Relaxed structures: MoTeS on PtSe2

In the stack, the two sheets are strained by up to about 3% to share a cell.

The stack (Mo9Pt7S9Se14Te9), relaxed in r2SCAN+rVV10:
48
Lattice="9.9116 0 0 -4.9558 8.5837 0 0 0 23.3437" pbc="T T F"
Se 4.248 0.818 7.029
Se 0.708 2.043 7.031
Se 7.08 3.27 7.028
Se 3.54 4.496 7.027
Se 0 5.722 7.03
Se -3.54 6.95 7.029
Se 2.833 8.175 7.03
Pt 0 0 8.331
Pt 6.373 1.228 8.326
Pt 2.833 2.451 8.326
Pt -0.707 3.678 8.328
Pt 5.662 4.905 8.324
Pt 2.125 6.131 8.326
Pt -1.417 7.357 8.326
Se 2.125 0.415 9.625
Se 8.496 1.633 9.628
Se 4.958 2.864 9.627
Se 1.413 4.083 9.622
Se -2.131 5.316 9.62
Se 4.251 6.535 9.626
Se 0.713 7.766 9.614
S 0.312 2.079 12.961
S 3.611 2.078 12.963
S 6.914 2.079 12.962
S -1.337 4.936 12.973
S 1.966 4.945 12.97
S 5.267 4.938 12.96
S -2.994 7.794 12.967
S 0.305 7.801 12.981
S 3.611 7.803 12.964
Mo 0.31 0.17 14.449
Mo 3.611 0.171 14.454
Mo 6.917 0.171 14.453
Mo -1.342 3.029 14.451
Mo 1.961 3.032 14.451
Mo 5.265 3.031 14.451
Mo -2.993 5.89 14.452
Mo 0.311 5.892 14.456
Mo 3.616 5.895 14.452
Te 0.31 2.077 16.362
Te 3.613 2.077 16.363
Te 6.917 2.077 16.363
Te -1.342 4.938 16.365
Te 1.962 4.938 16.364
Te 5.266 4.938 16.363
Te -2.995 7.8 16.364
Te 0.31 7.8 16.366
Te 3.614 7.8 16.363
